Relaxed structures from a DFT study of AlH2Cp adsorbed on Al/Rh-terminated RhAl(110)

They can include metastable forms and reference structures, such as a clean host or a free molecule. Learned potentials proposed many of the starting structures, and made any amorphous part.

A slab (Al33C5H7Rh32), relaxed in rev-vdW-DF2 with the first 32 atoms held:
77
Lattice="10.3569 0 0 -3.4523 9.7646 0 0 0 25" pbc="T T F"
Rh 0.863 1.221 6
Al 3.452 1.221 6
Rh 6.042 1.221 6
Al 8.631 1.221 6
Al 0 3.662 6
Rh 2.589 3.662 6
Al 5.178 3.662 6
Rh 7.768 3.662 6
Rh -0.863 6.103 6
Al 1.726 6.103 6
Rh 4.315 6.103 6
Al 6.905 6.103 6
Al -1.726 8.544 6
Rh 0.863 8.544 6
Al 3.452 8.544 6
Rh 6.042 8.544 6
Al 0 0 8.114
Rh 2.589 0 8.114
Al 5.178 0 8.114
Rh 7.768 0 8.114
Rh -0.863 2.441 8.114
Al 1.726 2.441 8.114
Rh 4.315 2.441 8.114
Al 6.905 2.441 8.114
Al -1.726 4.882 8.114
Rh 0.863 4.882 8.114
Al 3.452 4.882 8.114
Rh 6.042 4.882 8.114
Rh -2.589 7.324 8.114
Al 0 7.324 8.114
Rh 2.589 7.324 8.114
Al 5.179 7.324 8.114
Rh 0.868 1.222 10.176
Rh 6.045 1.227 10.229
Al 8.64 1.224 10.248
Rh 2.613 3.636 10.203
Al 0.008 3.674 10.218
Rh 7.745 3.677 10.214
Rh -0.869 6.103 10.178
Al 1.713 6.102 10.245
Rh 4.34 6.091 10.204
Al -1.728 8.541 10.246
Rh 0.863 8.544 10.174
Al 3.441 8.532 10.233
Rh 6.012 8.562 10.2
Al 3.448 1.212 10.261
Al 5.176 3.662 10.27
Al 6.908 6.111 10.264
Rh 0.842 4.854 12.244
Rh 2.584 7.327 12.242
Rh -0.852 2.415 12.267
Al 3.371 4.916 12.335
Rh -2.577 7.32 12.256
Rh -0.856 9.743 12.257
Al 1.698 2.413 12.43
Rh 4.328 2.463 12.39
Al 6.921 2.464 12.403
Al -1.715 4.862 12.412
Rh 5.995 4.87 12.399
Al -0.003 7.301 12.45
Al 5.202 7.333 12.397
Rh 4.331 9.725 12.377
Al -3.403 9.75 12.419
Al 1.716 9.751 12.352
H 3.944 9.638 13.986
Al 8.437 1.522 14.312
C 5.148 2.222 14.48
C 4.27 3.35 14.458
C 6.474 4.195 14.497
C 5.097 4.58 14.463
C 6.575 2.695 14.643
H 4.838 1.266 14.907
H 3.261 3.34 14.873
H 7.236 4.842 14.934
H 4.722 5.518 14.876
H 6.905 2.456 15.677
H 8.969 1.274 15.792

A slab (Al33C5H7Rh32), relaxed in rev-vdW-DF2 with the first 32 atoms held:
77
Lattice="10.3569 0 0 -3.4523 9.7646 0 0 0 25" pbc="T T F"
Rh 0.863 1.221 6
Al 3.452 1.221 6
Rh 6.042 1.221 6
Al 8.631 1.221 6
Al 0 3.662 6
Rh 2.589 3.662 6
Al 5.178 3.662 6
Rh 7.768 3.662 6
Rh -0.863 6.103 6
Al 1.726 6.103 6
Rh 4.315 6.103 6
Al 6.905 6.103 6
Al -1.726 8.544 6
Rh 0.863 8.544 6
Al 3.452 8.544 6
Rh 6.042 8.544 6
Al 0 0 8.114
Rh 2.589 0 8.114
Al 5.178 0 8.114
Rh 7.768 0 8.114
Rh -0.863 2.441 8.114
Al 1.726 2.441 8.114
Rh 4.315 2.441 8.114
Al 6.905 2.441 8.114
Al -1.726 4.882 8.114
Rh 0.863 4.882 8.114
Al 3.452 4.882 8.114
Rh 6.042 4.882 8.114
Rh -2.589 7.324 8.114
Al 0 7.324 8.114
Rh 2.589 7.324 8.114
Al 5.179 7.324 8.114
Rh 0.871 1.217 10.191
Al 3.455 1.226 10.239
Rh 6.03 1.225 10.188
Al 8.624 1.223 10.24
Al -0.009 3.664 10.238
Rh 2.602 3.652 10.182
Rh 7.76 3.667 10.189
Rh -0.866 6.117 10.208
Al 1.731 6.099 10.239
Rh 4.327 6.094 10.184
Al 6.901 6.095 10.24
Rh 0.847 8.546 10.229
Al 3.463 8.545 10.236
Rh 6.046 8.538 10.176
Al 5.179 3.655 10.259
Al -1.723 8.551 10.262
Rh 7.769 0.01 12.245
Rh 9.47 2.45 12.249
Rh 0.881 4.853 12.228
Rh 2.64 7.309 12.233
Rh 4.266 2.4 12.3
Rh 6.044 4.884 12.265
Rh -2.587 7.37 12.286
Rh 2.556 0.037 12.354
Al 10.315 0.025 12.413
Al 6.891 2.435 12.448
Al 1.67 2.453 12.424
Al -1.723 4.904 12.442
Al 3.466 4.862 12.408
Al 1.777 9.731 12.396
Al 0.075 7.269 12.515
Al 5.202 7.347 12.451
H 3.759 0.947 13.364
H 0.063 7.321 14.234
Al -1.555 8.313 14.355
H 9.88 0.234 15.552
C -3.085 9.393 15.875
H 2.045 1.111 15.95
H 6.401 7.333 15.951
C 1.696 0.089 16.074
C 7.257 7.99 16.082
C -1.782 7.575 16.426
C -0.946 8.737 16.426
H -1.463 6.558 16.64
H 0.12 8.757 16.642

A slab (Al33C5H7Rh32), relaxed in rev-vdW-DF2 with the first 32 atoms held:
77
Lattice="10.3569 0 0 -3.4523 9.7646 0 0 0 25" pbc="T T F"
Rh 0.863 1.221 6
Al 3.452 1.221 6
Rh 6.042 1.221 6
Al 8.631 1.221 6
Al 0 3.662 6
Rh 2.589 3.662 6
Al 5.178 3.662 6
Rh 7.768 3.662 6
Rh -0.863 6.103 6
Al 1.726 6.103 6
Rh 4.315 6.103 6
Al 6.905 6.103 6
Al -1.726 8.544 6
Rh 0.863 8.544 6
Al 3.452 8.544 6
Rh 6.042 8.544 6
Al 0 0 8.114
Rh 2.589 0 8.114
Al 5.178 0 8.114
Rh 7.768 0 8.114
Rh -0.863 2.441 8.114
Al 1.726 2.441 8.114
Rh 4.315 2.441 8.114
Al 6.905 2.441 8.114
Al -1.726 4.882 8.114
Rh 0.863 4.882 8.114
Al 3.452 4.882 8.114
Rh 6.042 4.882 8.114
Rh -2.589 7.324 8.114
Al 0 7.324 8.114
Rh 2.589 7.324 8.114
Al 5.179 7.324 8.114
Rh 0.866 1.219 10.182
Rh 6.041 1.224 10.187
Al 5.165 3.649 10.241
Al -0.003 3.654 10.24
Rh 2.592 3.661 10.185
Rh 7.735 3.683 10.202
Rh -0.867 6.112 10.184
Rh 4.328 6.094 10.217
Rh 0.883 8.525 10.197
Al 3.455 8.548 10.249
Rh 6.044 8.549 10.193
Al -1.72 8.554 10.24
Al 3.441 1.217 10.252
Al 8.632 1.227 10.258
Al 1.725 6.096 10.265
Al 6.912 6.112 10.253
Rh 0.861 4.857 12.247
Rh 7.74 0.021 12.271
Rh -0.86 2.44 12.251
Rh 4.305 2.454 12.256
Rh 2.587 7.346 12.336
Rh 7.742 7.293 12.313
Rh -0.879 9.739 12.258
Al 5.13 0.035 12.353
Al 6.929 2.462 12.436
Al -1.684 4.859 12.39
Al 3.43 4.888 12.425
Rh 5.995 4.885 12.387
Al -0.042 7.302 12.433
Al 5.168 7.378 12.364
Al 0.008 0.003 12.452
Al 1.712 2.418 12.451
H 6.062 4.362 13.945
Al 6.808 6.234 14.361
C 2.848 7.491 14.645
H 1.875 7.986 14.695
C 4.081 8.23 14.72
H 4.152 9.323 14.657
C 3.089 6.209 15.26
H 2.336 5.434 15.393
C 5.059 7.398 15.358
H 7.486 5.808 15.739
C 4.396 6.173 15.725
H 5.917 7.833 15.883
H 4.858 5.345 16.262

A slab (Al33C5H7Rh32), relaxed in rev-vdW-DF2 with the first 32 atoms held:
77
Lattice="10.3569 0 0 -3.4523 9.7646 0 0 0 25" pbc="T T F"
Rh 0.863 1.221 6
Al 3.452 1.221 6
Rh 6.042 1.221 6
Al 8.631 1.221 6
Al 0 3.662 6
Rh 2.589 3.662 6
Al 5.178 3.662 6
Rh 7.768 3.662 6
Rh -0.863 6.103 6
Al 1.726 6.103 6
Rh 4.315 6.103 6
Al 6.905 6.103 6
Al -1.726 8.544 6
Rh 0.863 8.544 6
Al 3.452 8.544 6
Rh 6.042 8.544 6
Al 0 0 8.114
Rh 2.589 0 8.114
Al 5.178 0 8.114
Rh 7.768 0 8.114
Rh -0.863 2.441 8.114
Al 1.726 2.441 8.114
Rh 4.315 2.441 8.114
Al 6.905 2.441 8.114
Al -1.726 4.882 8.114
Rh 0.863 4.882 8.114
Al 3.452 4.882 8.114
Rh 6.042 4.882 8.114
Rh -2.589 7.324 8.114
Al 0 7.324 8.114
Rh 2.589 7.324 8.114
Al 5.179 7.324 8.114
Rh 0.858 1.23 10.185
Rh 6.055 1.211 10.218
Rh 2.611 3.642 10.199
Al 0.005 3.67 10.243
Al 5.182 3.665 10.249
Rh 7.771 3.665 10.192
Rh -0.859 6.099 10.183
Rh 4.312 6.106 10.185
Al -1.729 8.535 10.24
Rh 0.866 8.543 10.185
Al 3.438 8.53 10.239
Rh 6.01 8.564 10.2
Al 3.453 1.214 10.265
Al 8.639 1.23 10.254
Al 1.715 6.097 10.252
Al 6.908 6.11 10.252
Rh -2.587 7.32 12.25
Rh -0.866 9.739 12.246
Rh 9.464 2.406 12.32
Rh 4.312 2.46 12.339
Rh 0.848 4.854 12.259
Rh 6.021 4.912 12.257
Rh 2.578 7.333 12.255
Al 5.157 0.003 12.429
Al 1.681 2.419 12.431
Al 6.891 2.495 12.365
Al 3.412 4.914 12.359
Al -0.016 7.298 12.449
Al 5.204 7.344 12.437
Al -3.41 9.739 12.389
Rh 4.266 9.763 12.379
Al -1.718 4.883 12.461
H 4.36 9.199 13.92
Al 8.527 1.327 14.365
C 4.571 2.511 14.661
H 3.595 3.003 14.695
H 5.879 4.335 14.716
C 5.798 3.246 14.783
C 4.803 1.208 15.24
H 4.046 0.431 15.341
C 6.77 2.397 15.404
H 9.231 0.867 15.72
C 6.102 1.156 15.72
H 7.61 2.819 15.966
H 6.56 0.309 16.23
